Relaxed structures from a DFT study of an adlayer of atomic Br on N/Ti-terminated TiN(100)

They can include metastable forms and reference structures, such as a clean host or a free molecule. Learned potentials proposed many of the starting structures, and made any amorphous part.

A slab (9 Br, 48 N and 48 Ti atoms), relaxed in rev-vdW-DF2 with the first 48 atoms held:
105
Lattice="10.7848 0 0 -4.148 9.9552 0 0 0 22.5" pbc="T T F"
N 0.01 0 6
Ti 2.084 0.415 6
N 4.158 0.83 6
Ti 6.232 1.244 6
N 8.306 1.659 6
Ti -0.405 2.074 6
N 1.669 2.489 6
Ti 3.743 2.904 6
N 5.817 3.318 6
Ti 7.891 3.733 6
N -0.82 4.148 6
Ti 1.254 4.563 6
N 3.328 4.978 6
Ti 5.402 5.392 6
N 7.476 5.807 6
Ti -1.234 6.222 6
N 0.84 6.637 6
Ti 2.914 7.052 6
N 4.988 7.466 6
Ti 7.062 7.881 6
N -1.649 8.296 6
Ti 0.425 8.711 6
N 2.499 9.126 6
Ti 4.573 9.54 6
Ti 0.01 0 8.115
N 2.084 0.415 8.115
Ti 4.158 0.83 8.115
N 6.232 1.244 8.115
Ti 8.306 1.659 8.115
N -0.405 2.074 8.115
Ti 1.669 2.489 8.115
N 3.743 2.904 8.115
Ti 5.817 3.318 8.115
N 7.891 3.733 8.115
Ti -0.82 4.148 8.115
N 1.254 4.563 8.115
Ti 3.328 4.978 8.115
N 5.402 5.392 8.115
Ti 7.476 5.807 8.115
N -1.234 6.222 8.115
Ti 0.84 6.637 8.115
N 2.914 7.052 8.115
Ti 4.988 7.466 8.115
N 7.062 7.881 8.115
Ti -1.649 8.296 8.115
N 0.425 8.711 8.115
Ti 2.499 9.126 8.115
N 4.573 9.54 8.115
Ti 2.084 0.415 10.222
Ti 6.214 1.255 10.223
Ti -0.405 2.074 10.222
Ti 3.76 2.892 10.223
Ti 7.891 3.733 10.222
Ti 1.237 4.574 10.223
Ti 5.402 5.392 10.222
Ti -1.218 6.211 10.223
Ti 2.913 7.052 10.222
Ti 7.044 7.893 10.223
Ti 0.424 8.711 10.222
Ti 4.589 9.528 10.223
N 0.013 0.005 10.253
N 4.154 0.824 10.253
N 8.303 1.655 10.297
N 1.671 2.493 10.297
N 5.821 3.324 10.253
N -0.824 4.143 10.253
N 3.326 4.974 10.297
N 7.479 5.811 10.297
N 0.843 6.642 10.253
N 4.984 7.461 10.253
N -1.652 8.292 10.297
N 2.501 9.129 10.298
N 6.185 1.276 12.24
N 3.79 2.872 12.24
N 1.207 4.594 12.24
N -1.188 6.191 12.24
N 7.014 7.912 12.24
N 4.619 9.509 12.24
N 2.083 0.414 12.274
N -0.406 2.074 12.274
N 7.891 3.733 12.274
N 5.402 5.392 12.274
N 2.913 7.051 12.274
N 0.424 8.711 12.274
Ti 8.289 1.634 12.4
Ti 1.685 2.514 12.401
Ti 3.312 4.952 12.403
Ti 7.493 5.832 12.401
Ti -1.667 8.271 12.404
Ti 2.515 9.15 12.405
Ti 0.023 0.02 12.479
Ti 4.144 0.809 12.478
Ti 5.831 3.338 12.479
Ti -0.834 4.128 12.479
Ti 0.853 6.657 12.478
Ti 4.974 7.446 12.479
Br 7.473 0.41 14.672
Br 2.501 3.736 14.671
Br -2.479 7.056 14.671
Br 0.216 0.319 14.855
Br 3.942 0.513 14.854
Br 6.03 3.632 14.855
Br -1.03 3.835 14.855
Br 1.05 6.955 14.854
Br 4.776 7.146 14.854

A slab (9 Br, 48 N and 48 Ti atoms), relaxed in rev-vdW-DF2 with the first 48 atoms held:
105
Lattice="10.7848 0 0 -4.148 9.9552 0 0 0 22.5" pbc="T T F"
N 0.01 0 6
Ti 2.084 0.415 6
N 4.158 0.83 6
Ti 6.232 1.244 6
N 8.306 1.659 6
Ti -0.405 2.074 6
N 1.669 2.489 6
Ti 3.743 2.904 6
N 5.817 3.318 6
Ti 7.891 3.733 6
N -0.82 4.148 6
Ti 1.254 4.563 6
N 3.328 4.978 6
Ti 5.402 5.392 6
N 7.476 5.807 6
Ti -1.234 6.222 6
N 0.84 6.637 6
Ti 2.914 7.052 6
N 4.988 7.466 6
Ti 7.062 7.881 6
N -1.649 8.296 6
Ti 0.425 8.711 6
N 2.499 9.126 6
Ti 4.573 9.54 6
Ti 0.01 0 8.115
N 2.084 0.415 8.115
Ti 4.158 0.83 8.115
N 6.232 1.244 8.115
Ti 8.306 1.659 8.115
N -0.405 2.074 8.115
Ti 1.669 2.489 8.115
N 3.743 2.904 8.115
Ti 5.817 3.318 8.115
N 7.891 3.733 8.115
Ti -0.82 4.148 8.115
N 1.254 4.563 8.115
Ti 3.328 4.978 8.115
N 5.402 5.392 8.115
Ti 7.476 5.807 8.115
N -1.234 6.222 8.115
Ti 0.84 6.637 8.115
N 2.914 7.052 8.115
Ti 4.988 7.466 8.115
N 7.062 7.881 8.115
Ti -1.649 8.296 8.115
N 0.425 8.711 8.115
Ti 2.499 9.126 8.115
N 4.573 9.54 8.115
Ti 2.097 0.438 10.239
Ti 6.225 1.275 10.216
Ti -0.389 2.095 10.239
Ti 3.727 2.883 10.238
Ti 7.899 3.702 10.216
Ti 1.241 4.54 10.238
Ti 5.383 5.383 10.214
Ti -1.204 6.227 10.216
Ti 2.912 7.03 10.214
N 4.988 7.466 10.246
Ti 7.063 7.902 10.214
Ti 0.393 8.706 10.216
Ti 4.591 9.55 10.214
N 0.019 0.013 10.282
N 4.163 0.826 10.256
N 8.311 1.656 10.268
N 1.669 2.489 10.269
N 5.813 3.321 10.268
N -0.825 4.152 10.256
N 3.32 4.964 10.283
N 7.475 5.807 10.273
N 0.844 6.634 10.268
N -1.654 8.299 10.268
N 2.499 9.124 10.272
N 2.121 0.417 12.276
N 6.236 1.256 12.267
N -0.417 2.109 12.275
N 3.755 2.867 12.274
N 7.887 3.721 12.266
N 1.216 4.56 12.274
N 5.385 5.408 12.265
Ti 7.461 5.817 12.268
N -1.226 6.23 12.267
N 2.935 7.042 12.265
N 7.042 7.891 12.266
N 0.416 8.703 12.266
Ti 2.514 9.115 12.267
N 4.589 9.526 12.266
Ti 0.033 0.034 12.358
Ti 3.307 4.946 12.361
Ti 4.179 0.815 12.472
Ti 8.28 1.624 12.494
Ti 5.844 3.352 12.491
Ti -0.841 4.162 12.472
Ti 0.86 6.675 12.491
Ti 4.987 7.466 12.478
Ti -1.672 8.258 12.494
Ti 1.67 2.49 12.816
Br 0.735 1.087 14.767
Br 8.069 1.088 14.845
Br 2.612 3.902 14.766
Br 6.061 3.898 14.841
Br 1.281 7.085 14.841
Br -2.085 7.858 14.845
Br 4.391 0.676 14.854
Br -1.051 4.304 14.854
Br 4.988 7.466 14.869

A slab (10 Br, 48 N and 48 Ti atoms), relaxed in rev-vdW-DF2 with the first 48 atoms held:
106
Lattice="10.7848 0 0 -4.148 9.9552 0 0 0 22.5" pbc="T T F"
N 0.01 0 6
Ti 2.084 0.415 6
N 4.158 0.83 6
Ti 6.232 1.244 6
N 8.306 1.659 6
Ti -0.405 2.074 6
N 1.669 2.489 6
Ti 3.743 2.904 6
N 5.817 3.318 6
Ti 7.891 3.733 6
N -0.82 4.148 6
Ti 1.254 4.563 6
N 3.328 4.978 6
Ti 5.402 5.392 6
N 7.476 5.807 6
Ti -1.234 6.222 6
N 0.84 6.637 6
Ti 2.914 7.052 6
N 4.988 7.466 6
Ti 7.062 7.881 6
N -1.649 8.296 6
Ti 0.425 8.711 6
N 2.499 9.126 6
Ti 4.573 9.54 6
Ti 0.01 0 8.115
N 2.084 0.415 8.115
Ti 4.158 0.83 8.115
N 6.232 1.244 8.115
Ti 8.306 1.659 8.115
N -0.405 2.074 8.115
Ti 1.669 2.489 8.115
N 3.743 2.904 8.115
Ti 5.817 3.318 8.115
N 7.891 3.733 8.115
Ti -0.82 4.148 8.115
N 1.254 4.563 8.115
Ti 3.328 4.978 8.115
N 5.402 5.392 8.115
Ti 7.476 5.807 8.115
N -1.234 6.222 8.115
Ti 0.84 6.637 8.115
N 2.914 7.052 8.115
Ti 4.988 7.466 8.115
N 7.062 7.881 8.115
Ti -1.649 8.296 8.115
N 0.425 8.711 8.115
Ti 2.499 9.126 8.115
N 4.573 9.54 8.115
Ti 2.098 0.413 10.236
Ti 6.191 1.231 10.216
Ti -0.37 2.086 10.21
Ti 3.736 2.893 10.241
Ti 7.891 3.733 10.192
Ti 1.261 4.573 10.241
Ti 5.367 5.38 10.209
Ti -1.194 6.236 10.217
Ti 2.899 7.053 10.236
Ti 7.066 7.91 10.206
Ti 0.425 8.711 10.249
Ti 4.568 9.511 10.206
N 0.009 0.009 10.263
N 4.151 0.824 10.271
N 8.306 1.655 10.264
N 1.673 2.493 10.269
N 5.813 3.311 10.256
N -0.816 4.155 10.256
N 3.324 4.973 10.269
N 7.476 5.812 10.264
N 0.846 6.642 10.271
N 4.988 7.457 10.263
N -1.648 8.3 10.267
N 2.498 9.121 10.267
N 7.891 3.733 12.225
N 7.053 7.893 12.247
N 4.582 9.528 12.247
N 2.062 0.412 12.314
N 6.234 1.237 12.274
Ti 8.312 1.671 12.254
N -0.419 2.105 12.267
N 3.75 2.889 12.304
N 1.247 4.577 12.304
N 5.417 5.362 12.267
Ti 7.471 5.795 12.254
N -1.237 6.229 12.274
N 2.936 7.054 12.314
N 0.425 8.711 12.304
Ti 10.746 0.024 12.433
Ti 1.637 2.503 12.444
Ti 3.36 4.963 12.444
Ti 5.037 7.442 12.434
Ti 4.152 0.806 12.517
Ti 5.866 3.302 12.473
Ti -0.869 4.164 12.473
Ti 0.845 6.66 12.518
Ti -1.721 8.278 12.497
Ti 2.57 9.143 12.497
Br 10.259 0.365 14.83
Br 6.344 3.244 14.833
Br -1.346 4.222 14.833
Br 5.523 7.101 14.83
Br 4.123 0.717 14.886
Br 1.528 2.597 14.873
Br 3.469 4.869 14.873
Br 0.875 6.75 14.886
Br -2.092 7.993 14.854
Br 2.942 9.428 14.854

A slab (10 Br, 48 N and 48 Ti atoms), relaxed in rev-vdW-DF2 with the first 48 atoms held:
106
Lattice="10.7848 0 0 -4.148 9.9552 0 0 0 22.5" pbc="T T F"
N 0.01 0 6
Ti 2.084 0.415 6
N 4.158 0.83 6
Ti 6.232 1.244 6
N 8.306 1.659 6
Ti -0.405 2.074 6
N 1.669 2.489 6
Ti 3.743 2.904 6
N 5.817 3.318 6
Ti 7.891 3.733 6
N -0.82 4.148 6
Ti 1.254 4.563 6
N 3.328 4.978 6
Ti 5.402 5.392 6
N 7.476 5.807 6
Ti -1.234 6.222 6
N 0.84 6.637 6
Ti 2.914 7.052 6
N 4.988 7.466 6
Ti 7.062 7.881 6
N -1.649 8.296 6
Ti 0.425 8.711 6
N 2.499 9.126 6
Ti 4.573 9.54 6
Ti 0.01 0 8.115
N 2.084 0.415 8.115
Ti 4.158 0.83 8.115
N 6.232 1.244 8.115
Ti 8.306 1.659 8.115
N -0.405 2.074 8.115
Ti 1.669 2.489 8.115
N 3.743 2.904 8.115
Ti 5.817 3.318 8.115
N 7.891 3.733 8.115
Ti -0.82 4.148 8.115
N 1.254 4.563 8.115
Ti 3.328 4.978 8.115
N 5.402 5.392 8.115
Ti 7.476 5.807 8.115
N -1.234 6.222 8.115
Ti 0.84 6.637 8.115
N 2.914 7.052 8.115
Ti 4.988 7.466 8.115
N 7.062 7.881 8.115
Ti -1.649 8.296 8.115
N 0.425 8.711 8.115
Ti 2.499 9.126 8.115
N 4.573 9.54 8.115
Ti 2.075 0.421 10.232
Ti 6.212 1.243 10.228
Ti -0.409 2.077 10.222
Ti 3.75 2.885 10.229
Ti 7.858 3.755 10.235
Ti 1.255 4.563 10.22
Ti 5.435 5.37 10.234
Ti -1.241 6.241 10.229
Ti 2.918 7.049 10.221
Ti 7.081 7.883 10.229
Ti 0.434 8.704 10.232
Ti 4.573 9.54 10.22
N 0.005 0.007 10.263
N 4.151 0.819 10.255
N 8.293 1.665 10.282
N 1.66 2.491 10.264
N 5.81 3.306 10.272
N -0.83 4.158 10.283
N 3.339 4.968 10.282
N 7.484 5.82 10.272
N 0.849 6.635 10.264
N 5.001 7.461 10.283
N -1.642 8.307 10.255
N 2.504 9.118 10.263
N 6.197 1.209 12.244
N 3.724 2.859 12.244
N 7.839 3.768 12.232
N 5.455 5.357 12.232
N -1.214 6.267 12.244
N 7.097 7.918 12.245
N 2.058 0.432 12.299
N -0.456 2.108 12.292
N 1.254 4.563 12.254
N 2.965 7.017 12.292
N 0.451 8.693 12.298
N 4.572 9.54 12.255
Ti 8.262 1.683 12.383
Ti -0.858 4.177 12.383
Ti 3.367 4.947 12.384
Ti 5.031 7.443 12.384
Ti 10.749 0.032 12.474
Ti 4.157 0.827 12.458
Ti 1.623 2.519 12.472
Ti 0.886 6.606 12.471
Ti -1.647 8.299 12.459
Ti 2.545 9.092 12.472
Ti 5.809 3.307 12.7
Ti 7.484 5.819 12.699
Br 7.246 2.304 14.716
Br 4.336 4.245 14.717
Br -1.826 4.88 14.717
Br 6.051 6.821 14.716
Br 10.341 0.173 14.847
Br 4.215 0.914 14.842
Br 1.336 2.842 14.846
Br 1.173 6.282 14.845
Br -1.705 8.213 14.843
Br 2.954 8.951 14.845

A slab (10 Br, 48 N and 48 Ti atoms), relaxed in rev-vdW-DF2 with the first 48 atoms held:
106
Lattice="10.7848 0 0 -4.148 9.9552 0 0 0 22.5" pbc="T T F"
N 0.01 0 6
Ti 2.084 0.415 6
N 4.158 0.83 6
Ti 6.232 1.244 6
N 8.306 1.659 6
Ti -0.405 2.074 6
N 1.669 2.489 6
Ti 3.743 2.904 6
N 5.817 3.318 6
Ti 7.891 3.733 6
N -0.82 4.148 6
Ti 1.254 4.563 6
N 3.328 4.978 6
Ti 5.402 5.392 6
N 7.476 5.807 6
Ti -1.234 6.222 6
N 0.84 6.637 6
Ti 2.914 7.052 6
N 4.988 7.466 6
Ti 7.062 7.881 6
N -1.649 8.296 6
Ti 0.425 8.711 6
N 2.499 9.126 6
Ti 4.573 9.54 6
Ti 0.01 0 8.115
N 2.084 0.415 8.115
Ti 4.158 0.83 8.115
N 6.232 1.244 8.115
Ti 8.306 1.659 8.115
N -0.405 2.074 8.115
Ti 1.669 2.489 8.115
N 3.743 2.904 8.115
Ti 5.817 3.318 8.115
N 7.891 3.733 8.115
Ti -0.82 4.148 8.115
N 1.254 4.563 8.115
Ti 3.328 4.978 8.115
N 5.402 5.392 8.115
Ti 7.476 5.807 8.115
N -1.234 6.222 8.115
Ti 0.84 6.637 8.115
N 2.914 7.052 8.115
Ti 4.988 7.466 8.115
N 7.062 7.881 8.115
Ti -1.649 8.296 8.115
N 0.425 8.711 8.115
Ti 2.499 9.126 8.115
N 4.573 9.54 8.115
Ti 2.081 0.413 10.245
Ti 6.229 1.228 10.237
Ti -0.404 2.053 10.229
Ti 3.744 2.863 10.21
Ti 7.881 3.707 10.212
Ti 1.232 4.554 10.2
Ti 5.426 5.401 10.2
Ti -1.225 6.249 10.212
Ti 2.913 7.093 10.21
Ti 7.061 7.902 10.23
Ti 0.428 8.727 10.237
Ti 4.576 9.542 10.245
N 0.01 0 10.269
N 4.155 0.825 10.268
N 8.302 1.652 10.261
N 1.661 2.486 10.261
N 5.808 3.312 10.256
N -0.83 4.148 10.29
N 3.328 4.978 10.263
N 7.487 5.808 10.29
N 0.849 6.643 10.256
N 4.995 7.469 10.261
N -1.644 8.304 10.261
N 2.502 9.13 10.268
N 7.846 3.704 12.229
N 1.245 4.566 12.232
Ti 3.328 4.977 12.245
N 5.412 5.389 12.232
N -1.189 6.252 12.229
N 2.076 0.423 12.302
N 6.218 1.247 12.304
N -0.418 2.086 12.294
N 3.716 2.908 12.272
N 2.94 7.047 12.273
N 7.075 7.869 12.294
N 0.439 8.708 12.304
N 4.58 9.533 12.302
Ti -0.848 4.178 12.389
Ti 7.504 5.779 12.393
Ti 0.01 0 12.505
Ti 4.136 0.849 12.502
Ti 8.279 1.692 12.474
Ti 1.636 2.549 12.477
Ti 5.782 3.36 12.458
Ti 0.876 6.596 12.459
Ti 5.02 7.406 12.476
Ti -1.621 8.264 12.474
Ti 2.52 9.107 12.503
Br -2.07 4.981 14.667
Br 8.267 1.889 14.85
Br 1.477 2.972 14.845
Br 5.438 3.767 14.82
Br 1.217 6.187 14.82
Br 5.177 6.982 14.845
Br -1.605 8.07 14.85
Br 4.059 0.899 14.877
Br 2.597 9.06 14.878
Br -4.138 9.953 14.876

A slab (10 Br, 48 N and 48 Ti atoms), relaxed in rev-vdW-DF2 with the first 48 atoms held:
106
Lattice="10.7848 0 0 -4.148 9.9552 0 0 0 22.5" pbc="T T F"
N 0.01 0 6
Ti 2.084 0.415 6
N 4.158 0.83 6
Ti 6.232 1.244 6
N 8.306 1.659 6
Ti -0.405 2.074 6
N 1.669 2.489 6
Ti 3.743 2.904 6
N 5.817 3.318 6
Ti 7.891 3.733 6
N -0.82 4.148 6
Ti 1.254 4.563 6
N 3.328 4.978 6
Ti 5.402 5.392 6
N 7.476 5.807 6
Ti -1.234 6.222 6
N 0.84 6.637 6
Ti 2.914 7.052 6
N 4.988 7.466 6
Ti 7.062 7.881 6
N -1.649 8.296 6
Ti 0.425 8.711 6
N 2.499 9.126 6
Ti 4.573 9.54 6
Ti 0.01 0 8.115
N 2.084 0.415 8.115
Ti 4.158 0.83 8.115
N 6.232 1.244 8.115
Ti 8.306 1.659 8.115
N -0.405 2.074 8.115
Ti 1.669 2.489 8.115
N 3.743 2.904 8.115
Ti 5.817 3.318 8.115
N 7.891 3.733 8.115
Ti -0.82 4.148 8.115
N 1.254 4.563 8.115
Ti 3.328 4.978 8.115
N 5.402 5.392 8.115
Ti 7.476 5.807 8.115
N -1.234 6.222 8.115
Ti 0.84 6.637 8.115
N 2.914 7.052 8.115
Ti 4.988 7.466 8.115
N 7.062 7.881 8.115
Ti -1.649 8.296 8.115
N 0.425 8.711 8.115
Ti 2.499 9.126 8.115
N 4.573 9.54 8.115
Ti 2.08 0.417 10.244
Ti 6.236 1.226 10.238
Ti -0.406 2.06 10.231
Ti 3.74 2.858 10.211
Ti 7.876 3.742 10.225
Ti 1.227 4.555 10.204
Ti 5.453 5.399 10.201
Ti -1.26 6.237 10.219
Ti 2.907 7.086 10.209
Ti 7.076 7.88 10.232
Ti 0.431 8.719 10.238
Ti 4.58 9.554 10.236
N 0.014 0.001 10.267
N 4.159 0.821 10.27
N 8.3 1.664 10.266
N 1.661 2.486 10.261
N 5.809 3.311 10.254
N -0.834 4.15 10.281
N 3.33 4.975 10.264
N 7.481 5.812 10.253
N 0.839 6.638 10.262
N 4.996 7.469 10.268
N -1.642 8.302 10.26
N 2.506 9.127 10.273
N 1.243 4.561 12.237
Ti 3.316 4.972 12.243
N 5.418 5.385 12.217
N 2.084 0.423 12.302
N 6.228 1.238 12.301
N -0.42 2.094 12.301
N 3.719 2.897 12.267
N 7.838 3.759 12.263
N -1.243 6.23 12.256
N 2.946 7.03 12.279
N 7.093 7.873 12.262
N 0.45 8.693 12.307
N 4.593 9.542 12.291
Ti 5.783 3.365 12.423
Ti -0.866 4.187 12.357
Ti 5.029 7.421 12.38
Ti -1.642 8.255 12.444
Ti 0.009 0.028 12.498
Ti 4.162 0.819 12.503
Ti 8.273 1.685 12.475
Ti 1.656 2.545 12.485
Ti 0.879 6.598 12.458
Ti 2.545 9.083 12.496
Ti 7.473 5.804 12.813
Br 5.776 6.835 14.747
Br 8.202 1.842 14.849
Br 5.413 3.699 14.805
Br -1.956 4.878 14.781
Br 1.196 6.189 14.826
Br -1.648 8.057 14.83
Br -0.01 0.037 14.87
Br 4.184 0.779 14.887
Br 1.599 2.943 14.855
Br 2.846 8.878 14.877

A slab (12 Br, 48 N and 48 Ti atoms), relaxed in rev-vdW-DF2 with the first 48 atoms held:
108
Lattice="10.7848 0 0 -4.148 9.9552 0 0 0 22.5" pbc="T T F"
N 0.01 0 6
Ti 2.084 0.415 6
N 4.158 0.83 6
Ti 6.232 1.244 6
N 8.306 1.659 6
Ti -0.405 2.074 6
N 1.669 2.489 6
Ti 3.743 2.904 6
N 5.817 3.318 6
Ti 7.891 3.733 6
N -0.82 4.148 6
Ti 1.254 4.563 6
N 3.328 4.978 6
Ti 5.402 5.392 6
N 7.476 5.807 6
Ti -1.234 6.222 6
N 0.84 6.637 6
Ti 2.914 7.052 6
N 4.988 7.466 6
Ti 7.062 7.881 6
N -1.649 8.296 6
Ti 0.425 8.711 6
N 2.499 9.126 6
Ti 4.573 9.54 6
Ti 0.01 0 8.115
N 2.084 0.415 8.115
Ti 4.158 0.83 8.115
N 6.232 1.244 8.115
Ti 8.306 1.659 8.115
N -0.405 2.074 8.115
Ti 1.669 2.489 8.115
N 3.743 2.904 8.115
Ti 5.817 3.318 8.115
N 7.891 3.733 8.115
Ti -0.82 4.148 8.115
N 1.254 4.563 8.115
Ti 3.328 4.978 8.115
N 5.402 5.392 8.115
Ti 7.476 5.807 8.115
N -1.234 6.222 8.115
Ti 0.84 6.637 8.115
N 2.914 7.052 8.115
Ti 4.988 7.466 8.115
N 7.062 7.881 8.115
Ti -1.649 8.296 8.115
N 0.425 8.711 8.115
Ti 2.499 9.126 8.115
N 4.573 9.54 8.115
Ti 2.072 0.396 10.226
Ti 6.245 1.264 10.226
Ti -0.417 2.055 10.226
Ti 3.756 2.923 10.226
Ti 7.879 3.714 10.226
Ti 1.268 4.582 10.226
Ti 5.39 5.373 10.226
Ti -1.221 6.241 10.226
Ti 2.901 7.033 10.226
Ti 7.075 7.901 10.226
Ti 0.412 8.692 10.226
Ti 4.586 9.56 10.226
N 0.01 0 10.287
N 4.158 0.83 10.254
N 8.306 1.659 10.287
N 1.669 2.489 10.254
N 5.817 3.319 10.287
N -0.819 4.148 10.254
N 3.329 4.978 10.287
N 7.477 5.807 10.254
N 0.84 6.637 10.287
N 4.988 7.467 10.254
N -1.649 8.296 10.287
N 2.499 9.126 10.254
N 2.092 0.428 12.255
N 6.224 1.233 12.255
N -0.397 2.087 12.255
N 3.735 2.892 12.255
N 7.899 3.746 12.255
N 1.247 4.551 12.255
N 5.411 5.405 12.255
N -1.242 6.211 12.256
N 2.922 7.064 12.255
N 7.054 7.87 12.255
N 0.433 8.724 12.255
N 4.565 9.529 12.255
Ti 4.159 0.83 12.382
Ti 1.669 2.489 12.382
Ti -0.819 4.148 12.382
Ti 7.477 5.807 12.382
Ti 4.988 7.466 12.382
Ti 2.499 9.126 12.382
Ti 0.01 0.001 12.655
Ti 8.306 1.66 12.655
Ti 5.817 3.319 12.655
Ti 3.328 4.978 12.655
Ti 0.839 6.638 12.655
Ti -1.65 8.297 12.655
Br 9.551 0.83 14.75
Br 7.061 2.489 14.75
Br 4.573 4.148 14.75
Br 2.085 5.809 14.75
Br -0.404 7.468 14.75
Br -2.893 9.127 14.75
Br 4.157 0.831 14.835
Br 1.668 2.491 14.836
Br -0.82 4.149 14.838
Br 7.477 5.807 14.838
Br 4.99 7.466 14.837
Br 2.501 9.125 14.836

A slab (12 Br, 48 N and 48 Ti atoms), relaxed in rev-vdW-DF2 with the first 48 atoms held:
108
Lattice="10.7848 0 0 -4.148 9.9552 0 0 0 22.5" pbc="T T F"
N 0.01 0 6
Ti 2.084 0.415 6
N 4.158 0.83 6
Ti 6.232 1.244 6
N 8.306 1.659 6
Ti -0.405 2.074 6
N 1.669 2.489 6
Ti 3.743 2.904 6
N 5.817 3.318 6
Ti 7.891 3.733 6
N -0.82 4.148 6
Ti 1.254 4.563 6
N 3.328 4.978 6
Ti 5.402 5.392 6
N 7.476 5.807 6
Ti -1.234 6.222 6
N 0.84 6.637 6
Ti 2.914 7.052 6
N 4.988 7.466 6
Ti 7.062 7.881 6
N -1.649 8.296 6
Ti 0.425 8.711 6
N 2.499 9.126 6
Ti 4.573 9.54 6
Ti 0.01 0 8.115
N 2.084 0.415 8.115
Ti 4.158 0.83 8.115
N 6.232 1.244 8.115
Ti 8.306 1.659 8.115
N -0.405 2.074 8.115
Ti 1.669 2.489 8.115
N 3.743 2.904 8.115
Ti 5.817 3.318 8.115
N 7.891 3.733 8.115
Ti -0.82 4.148 8.115
N 1.254 4.563 8.115
Ti 3.328 4.978 8.115
N 5.402 5.392 8.115
Ti 7.476 5.807 8.115
N -1.234 6.222 8.115
Ti 0.84 6.637 8.115
N 2.914 7.052 8.115
Ti 4.988 7.466 8.115
N 7.062 7.881 8.115
Ti -1.649 8.296 8.115
N 0.425 8.711 8.115
Ti 2.499 9.126 8.115
N 4.573 9.54 8.115
Ti 2.097 0.405 10.232
Ti 6.218 1.254 10.232
Ti -0.405 2.074 10.215
Ti 3.757 2.895 10.232
Ti 7.877 3.742 10.232
Ti 1.254 4.563 10.215
Ti 5.416 5.383 10.232
Ti -1.249 6.232 10.232
Ti 2.913 7.052 10.215
Ti 7.076 7.872 10.232
Ti 0.41 8.72 10.232
Ti 4.572 9.54 10.215
N 4.158 0.83 10.289
N 8.303 1.661 10.255
N 1.672 2.487 10.255
N 5.817 3.318 10.288
N -0.823 4.15 10.255
N 3.331 4.976 10.255
N 7.476 5.807 10.289
N 0.836 6.639 10.255
N 4.991 7.464 10.255
N -1.649 8.296 10.287
N 2.495 9.128 10.255
N -4.135 9.953 10.255
N 2.07 0.424 12.258
N 6.245 1.236 12.258
N -0.405 2.074 12.282
N 3.729 2.913 12.258
N 7.905 3.723 12.257
N 1.254 4.562 12.282
N 5.388 5.402 12.258
N -1.222 6.214 12.259
N 2.913 7.052 12.283
N 7.049 7.89 12.259
N 0.438 8.701 12.258
N 4.572 9.54 12.282
Ti 0.009 0.001 12.392
Ti 8.306 1.659 12.393
Ti 1.668 2.49 12.393
Ti -0.819 4.147 12.394
Ti 3.328 4.978 12.393
Ti 0.84 6.636 12.393
Ti 4.986 7.466 12.393
Ti 2.5 9.125 12.394
Ti 4.158 0.829 12.658
Ti 5.816 3.318 12.663
Ti 7.476 5.808 12.659
Ti -1.65 8.295 12.667
Br 4.987 2.074 14.747
Br 6.646 4.563 14.742
Br -0.82 9.541 14.744
Br -2.48 7.052 14.751
Br 8.246 1.699 14.853
Br 1.729 2.449 14.852
Br -0.881 4.189 14.853
Br 3.387 4.939 14.853
Br 0.78 6.676 14.853
Br 5.047 7.427 14.853
Br 2.438 9.166 14.853
Br -4.08 9.916 14.852

A slab (48 N and 48 Ti atoms), relaxed in rev-vdW-DF2 with the first 48 atoms held:
96
Lattice="10.7848 0 0 -4.148 9.9552 0 0 0 22.5" pbc="T T F"
N 0.01 0 6
Ti 2.084 0.415 6
N 4.158 0.83 6
Ti 6.232 1.244 6
N 8.306 1.659 6
Ti -0.405 2.074 6
N 1.669 2.489 6
Ti 3.743 2.904 6
N 5.817 3.318 6
Ti 7.891 3.733 6
N -0.82 4.148 6
Ti 1.254 4.563 6
N 3.328 4.978 6
Ti 5.402 5.392 6
N 7.476 5.807 6
Ti -1.234 6.222 6
N 0.84 6.637 6
Ti 2.914 7.052 6
N 4.988 7.466 6
Ti 7.062 7.881 6
N -1.649 8.296 6
Ti 0.425 8.711 6
N 2.499 9.126 6
Ti 4.573 9.54 6
Ti 0.01 0 8.115
N 2.084 0.415 8.115
Ti 4.158 0.83 8.115
N 6.232 1.244 8.115
Ti 8.306 1.659 8.115
N -0.405 2.074 8.115
Ti 1.669 2.489 8.115
N 3.743 2.904 8.115
Ti 5.817 3.318 8.115
N 7.891 3.733 8.115
Ti -0.82 4.148 8.115
N 1.254 4.563 8.115
Ti 3.328 4.978 8.115
N 5.402 5.392 8.115
Ti 7.476 5.807 8.115
N -1.234 6.222 8.115
Ti 0.84 6.637 8.115
N 2.914 7.052 8.115
Ti 4.988 7.466 8.115
N 7.062 7.881 8.115
Ti -1.649 8.296 8.115
N 0.425 8.711 8.115
Ti 2.499 9.126 8.115
N 4.573 9.54 8.115
N 0.01 0 10.243
Ti 2.084 0.417 10.223
N 4.158 0.83 10.243
Ti 6.231 1.243 10.222
N 8.306 1.659 10.243
Ti -0.403 2.075 10.223
N 1.669 2.489 10.244
Ti 3.741 2.902 10.223
N 5.817 3.318 10.243
Ti 7.892 3.735 10.222
N -0.819 4.148 10.243
Ti 1.254 4.561 10.223
N 3.328 4.978 10.243
Ti 5.403 5.394 10.222
N 7.476 5.807 10.243
Ti -1.236 6.221 10.222
N 0.84 6.636 10.243
Ti 2.914 7.053 10.222
N 4.987 7.466 10.243
Ti 7.06 7.88 10.222
N -1.649 8.296 10.243
Ti 0.426 8.712 10.222
N 2.499 9.126 10.243
Ti 4.571 9.539 10.222
Ti 0.01 0 12.237
Ti 4.159 0.829 12.237
Ti 8.305 1.659 12.237
Ti 1.668 2.489 12.238
Ti 5.818 3.318 12.237
Ti -0.82 4.149 12.237
Ti 3.328 4.977 12.237
Ti 7.477 5.807 12.237
Ti 0.839 6.637 12.237
Ti 4.987 7.466 12.238
Ti -1.649 8.295 12.237
Ti 2.498 9.126 12.237
N 2.084 0.414 12.389
N 6.232 1.245 12.388
N -0.406 2.074 12.389
N 3.743 2.904 12.388
N 7.891 3.732 12.388
N 1.254 4.563 12.388
N 5.402 5.392 12.389
N -1.234 6.222 12.388
N 2.913 7.051 12.389
N 7.062 7.881 12.388
N 0.424 8.711 12.388
N 4.573 9.541 12.388
